Relaxed surfaces of Ta7W5 (Cmmm)

Miller indices refer to the conventional cell with roughly a = 6.5 Å, b = 19.6 Å, c = 3.2 Å. A slab's termination, or an adsorbate's site, needn't be the most stable one. Unless it was free, the lattice is the bulk crystal's, which may come from another functional.

A (201) slab (35 Ta and 25 W atoms), relaxed in r2SCAN:
60
Lattice="9.1472 0 0 4.5736 9.7662 0 0 0 24.1255" pbc="T T F"
Ta 6.86 0 7.482
Ta 9.233 1.628 7.548
Ta 4.529 1.652 7.488
Ta 6.895 3.327 7.522
Ta 11.469 6.44 7.522
Ta 4.659 8.138 7.548
Ta 9.102 8.114 7.488
W 2.338 0 7.567
W 2.332 3.352 7.626
W 4.614 4.915 7.612
W 9.187 4.852 7.612
W 6.906 6.414 7.626
Ta 2.299 1.636 9.744
Ta 6.873 8.13 9.744
W 0.04 0 9.754
Ta 4.621 0 9.752
Ta 6.94 1.627 9.786
Ta 4.63 3.297 9.782
W 9.185 3.305 9.776
W 2.337 4.892 9.787
W 6.91 4.874 9.787
W 4.611 6.461 9.776
Ta 9.204 6.469 9.782
Ta 11.514 8.139 9.786
Ta 9.156 1.623 12.031
Ta 4.583 8.143 12.031
Ta 2.347 0 12.063
W 6.921 0 12.063
Ta 4.685 1.623 12.095
Ta 2.347 3.29 12.063
W 6.921 3.312 12.063
W 4.634 4.883 12.063
W 9.208 4.883 12.063
Ta 6.921 6.476 12.063
W 11.494 6.454 12.063
Ta 9.259 8.143 12.095
Ta 6.901 1.627 14.34
W 4.657 3.305 14.35
Ta 9.211 3.297 14.344
W 2.357 4.892 14.339
W 6.931 4.874 14.339
Ta 4.637 6.469 14.344
W 9.23 6.461 14.35
Ta 11.475 8.139 14.34
Ta 0.074 0 14.373
W 4.654 0 14.371
Ta 2.395 1.636 14.382
Ta 6.969 8.13 14.382
W 2.362 3.352 16.5
W 4.654 4.852 16.513
W 9.228 4.915 16.513
W 6.936 6.414 16.5
W 2.356 0 16.558
Ta 6.982 0 16.643
Ta 4.609 1.628 16.577
Ta 9.313 1.652 16.637
Ta 6.946 3.327 16.604
Ta 11.52 6.44 16.604
Ta 4.739 8.114 16.637
Ta 9.182 8.138 16.577

A (130) slab (21 Ta and 15 W atoms), relaxed in r2SCAN with the first 12 atoms held:
36
Lattice="3.2198 0 0 0 13.7963 0 0 0 26.4899" pbc="T T F"
W 0 0.027 12.049
W 1.61 2.279 12.096
W 0 4.531 12.143
Ta 1.61 6.832 12.063
Ta 0 9.177 12.096
Ta 1.61 11.522 12.129
Ta 1.61 13.738 14.35
Ta 0 2.308 14.361
W 1.61 4.573 14.395
Ta 0 6.838 14.43
Ta 1.61 9.205 14.441
W 0 11.471 14.395
Ta 1.61 2.182 7.481
Ta 0 4.554 7.49
Ta 1.61 6.946 7.559
W 0 9.292 7.594
W 1.61 11.49 7.594
W 0 13.727 7.639
Ta 0 2.251 9.811
Ta 1.61 4.603 9.809
W 0 6.866 9.776
Ta 1.61 9.161 9.764
Ta 0 11.527 9.788
W 1.61 13.788 9.81
Ta 1.61 2.322 16.706
W 0 4.619 16.668
W 1.61 6.859 16.712
W 0 9.124 16.717
Ta 1.61 11.431 16.672
Ta 0 13.782 16.709
W 0 2.289 18.898
Ta 1.61 4.519 18.928
Ta 0 6.916 18.947
W 1.61 9.16 18.853
Ta 1.61 0.074 18.991
Ta 0 11.376 18.993

A (061) slab (35 Ta and 25 W atoms), relaxed in r2SCAN:
60
Lattice="6.4964 0 0 3.2482 13.7362 0 0 0 24.1512" pbc="T T F"
Ta 6.496 0.138 7.541
Ta 3.248 4.545 7.508
Ta 4.959 6.942 7.535
Ta 8.033 6.942 7.535
Ta 3.248 9.243 7.521
Ta 4.947 11.547 7.541
Ta 8.045 11.547 7.54
W 1.599 2.356 7.623
W 4.897 2.356 7.622
W 6.496 4.557 7.592
W 6.496 9.267 7.57
W 3.249 0.142 7.651
Ta 3.248 6.962 9.743
W 1.619 0.083 9.796
W 4.877 0.083 9.796
Ta 3.248 2.337 9.796
W 6.496 2.319 9.78
Ta 4.916 4.65 9.786
Ta 1.58 4.65 9.786
W 6.496 6.967 9.762
Ta 4.914 9.266 9.776
Ta 8.078 9.266 9.776
Ta 3.248 11.576 9.796
W 6.496 11.579 9.817
Ta 4.922 6.986 12.048
Ta 8.07 6.987 12.048
Ta 3.249 0.049 12.066
W 6.497 0.045 12.057
Ta 1.574 2.373 12.103
Ta 4.923 2.372 12.103
Ta 3.248 4.679 12.076
W 6.496 4.679 12.076
Ta 3.248 9.31 12.085
W 6.496 9.314 12.094
W 4.872 11.548 12.076
W 8.121 11.548 12.076
W 3.249 11.516 14.335
Ta 1.582 0.093 14.376
Ta 4.915 0.093 14.375
Ta 3.248 2.397 14.408
W 6.497 2.392 14.39
Ta 1.581 4.709 14.365
Ta 4.916 4.709 14.365
Ta 3.248 7.022 14.355
W 6.496 7.04 14.371
W 4.877 9.276 14.355
W 8.115 9.276 14.355
Ta 6.497 11.519 14.355
W 4.897 7.003 16.529
W 8.096 7.003 16.53
W 3.248 9.217 16.5
Ta 3.249 0.116 16.63
W 6.497 0.092 16.581
Ta 1.537 2.417 16.616
Ta 4.96 2.417 16.616
Ta 3.248 4.814 16.643
W 6.497 4.802 16.559
Ta 6.497 9.221 16.611
Ta 4.797 11.548 16.611
Ta 8.196 11.548 16.611

A (110) slab (14 Ta and 10 W atoms), relaxed in r2SCAN with the first 8 atoms held:
24
Lattice="3.2198 0 0 0 10.2922 0 0 0 26.186" pbc="T T F"
Ta 0 5.186 11.529
Ta 1.61 10.259 11.494
Ta 0 2.05 12.572
W 1.61 7.196 12.572
Ta 1.61 4.133 13.649
Ta 0 9.207 13.614
W 0 6.228 14.605
Ta 1.61 1.028 14.682
Ta 1.61 2.125 7.598
Ta 0 7.021 7.621
W 0 4.123 8.477
Ta 1.61 9.214 8.486
W 0 1.008 9.417
W 1.61 6.163 9.504
Ta 1.61 3.055 10.465
W 0 8.182 10.532
W 1.61 8.202 15.642
W 0 3.083 15.701
Ta 1.61 5.136 16.651
W 0 10.245 16.675
Ta 1.61 2.1 17.721
Ta 0 7.3 17.736
W 1.61 9.303 18.445
Ta 0 4.19 18.632

A (150) slab (28 Ta and 20 W atoms), relaxed in r2SCAN with the first 20 atoms held:
48
Lattice="3.2198 0 0 0 18.9513 0 0 0 28.7918" pbc="T T F"
W 0 13.381 11.799
Ta 1.61 3.915 11.893
Ta 1.61 11.169 12.436
Ta 0 1.615 12.456
Ta 0 8.886 12.972
W 1.61 18.361 12.972
Ta 1.61 6.603 13.509
Ta 0 16.156 13.488
W 0 4.39 14.146
Ta 1.61 13.857 14.052
W 1.61 2.194 14.646
W 0 11.669 14.646
W 0 18.949 15.147
Ta 1.61 9.482 15.24
Ta 0 7.183 15.804
Ta 1.61 16.736 15.783
W 1.61 4.977 16.32
Ta 0 14.453 16.32
Ta 0 2.772 16.836
Ta 1.61 12.17 16.857
W 0 12.065 7.692
W 1.61 10.026 8.057
W 0 7.89 8.598
Ta 1.61 17.377 8.755
Ta 1.61 5.638 9.108
Ta 0 15.069 9.08
Ta 0 3.364 9.586
W 1.61 12.818 9.618
Ta 1.61 1.096 10.139
Ta 0 10.595 10.201
Ta 1.61 8.293 10.742
W 0 17.798 10.809
W 0 6.091 11.296
W 1.61 15.57 11.27
Ta 1.61 0.485 17.44
W 0 9.942 17.464
W 1.61 7.759 17.995
W 0 17.23 18.002
W 0 5.575 18.48
Ta 1.61 14.95 18.602
Ta 1.61 3.351 19.101
Ta 0 12.625 19.17
W 1.61 10.477 19.548
Ta 0 1.007 19.746
Ta 1.61 17.681 20.011
Ta 0 8.372 20.166
Ta 1.61 6.06 20.709
W 0 3.997 21.039

A (041) slab (56 Ta and 40 W atoms), relaxed in r2SCAN:
96
Lattice="6.4964 0 0 0 23.3963 0 0 0 25.6522" pbc="T T F"
W 1.648 3.054 7.775
W 4.849 3.054 7.775
Ta 0 1.005 7.981
W 3.248 1.026 8.084
W 0 12.602 8.204
Ta 3.248 12.832 8.151
Ta 1.582 10.495 8.387
Ta 4.915 10.495 8.387
Ta 1.694 22.129 8.402
Ta 4.802 22.129 8.402
Ta 3.248 8.243 8.752
W 0 8.27 8.822
Ta 0 19.914 8.801
W 3.248 19.939 8.862
Ta 1.535 6.017 9.18
Ta 4.962 6.017 9.18
Ta 1.701 17.684 9.23
Ta 4.795 17.684 9.23
Ta 0 15.378 9.584
W 0 3.626 9.697
Ta 3.248 3.648 9.727
W 3.248 15.421 9.69
W 1.62 1.403 10.228
W 4.877 1.403 10.228
W 1.628 13.172 10.162
W 4.868 13.172 10.162
W 0 10.922 10.648
Ta 3.248 10.951 10.598
Ta 0 22.595 10.633
W 3.248 22.61 10.649
Ta 1.588 8.65 11.006
Ta 4.908 8.65 11.006
Ta 1.662 20.34 11.035
Ta 4.834 20.34 11.035
W 0 6.4 11.428
Ta 3.248 6.41 11.404
Ta 0 18.078 11.453
W 3.248 18.091 11.467
Ta 1.663 15.856 11.906
Ta 4.833 15.856 11.906
Ta 1.573 4.143 11.971
Ta 4.923 4.143 11.971
W 0 1.845 12.384
Ta 3.248 1.847 12.412
Ta 0 13.575 12.356
W 3.248 13.571 12.371
W 1.623 11.361 12.803
W 4.873 11.361 12.803
W 1.623 23.025 12.849
W 4.873 23.025 12.849
Ta 3.248 9.142 13.24
W 0 9.145 13.268
Ta 0 20.81 13.296
W 3.248 20.814 13.282
Ta 1.573 6.846 13.682
Ta 4.923 6.846 13.682
Ta 1.663 18.53 13.746
Ta 4.833 18.53 13.746
W 0 4.589 14.224
Ta 3.248 4.579 14.248
Ta 0 16.308 14.199
W 3.248 16.295 14.185
Ta 1.588 2.339 14.646
Ta 4.908 2.339 14.646
Ta 1.662 14.046 14.617
Ta 4.834 14.046 14.617
W 0 0.068 15.005
Ta 0 11.791 15.02
W 3.248 11.776 15.003
Ta 3.248 0.038 15.055
W 1.62 9.586 15.424
W 4.877 9.586 15.424
W 1.628 21.214 15.49
W 4.868 21.214 15.49
Ta 3.248 7.342 15.925
W 0 7.363 15.955
W 3.248 18.965 15.962
Ta 0 19.008 16.069
Ta 1.701 16.701 16.422
Ta 4.795 16.701 16.422
Ta 1.535 4.972 16.472
Ta 4.962 4.972 16.472
W 0 2.719 16.83
W 3.248 14.446 16.79
Ta 3.248 2.746 16.9
Ta 0 14.472 16.851
Ta 1.582 0.494 17.265
Ta 4.915 0.494 17.265
Ta 1.694 12.257 17.251
Ta 4.802 12.257 17.251
W 0 21.783 17.448
Ta 3.248 21.554 17.501
W 3.248 9.963 17.568
Ta 0 9.984 17.671
W 1.648 7.935 17.878
W 4.849 7.935 17.878

A (120) slab (28 Ta and 20 W atoms), relaxed in r2SCAN with the first 18 atoms held:
48
Lattice="3.2198 0 0 0 23.4591 0 0 0 25.6251" pbc="T T F"
Ta 1.61 11.226 10.953
Ta 1.61 23.018 11.046
W 0 1.831 11.418
Ta 0 13.545 11.428
W 1.61 4.03 11.906
W 1.61 15.759 11.906
W 0 6.229 12.394
Ta 0 17.974 12.384
Ta 1.61 8.501 12.766
Ta 1.61 20.293 12.859
Ta 0 10.794 13.258
W 0 22.524 13.258
Ta 1.61 1.296 13.658
Ta 1.61 13.087 13.751
Ta 0 3.615 14.133
W 0 15.359 14.123
W 1.61 5.829 14.611
W 1.61 17.558 14.611
Ta 1.61 16.738 7.62
Ta 0 7.232 8.022
W 0 18.855 7.954
Ta 1.61 21.086 8.304
Ta 1.61 9.479 8.356
Ta 0 0.026 8.769
W 0 11.768 8.82
W 1.61 13.875 9.204
W 1.61 2.175 9.3
Ta 0 4.378 9.619
W 0 16.139 9.677
Ta 1.61 18.423 10.109
Ta 1.61 6.734 10.161
W 0 8.984 10.545
Ta 0 20.727 10.557
Ta 0 8.028 15.045
W 0 19.769 15.055
Ta 1.61 10.334 15.522
Ta 1.61 22.073 15.458
Ta 0 0.961 16.025
W 0 12.601 15.99
Ta 1.61 14.879 16.381
Ta 1.61 3.265 16.455
W 0 5.465 16.756
Ta 0 17.185 16.838
W 1.61 7.628 17.217
W 1.61 19.398 17.177
Ta 0 21.443 17.608
W 0 9.782 17.657
Ta 1.61 11.968 18.001
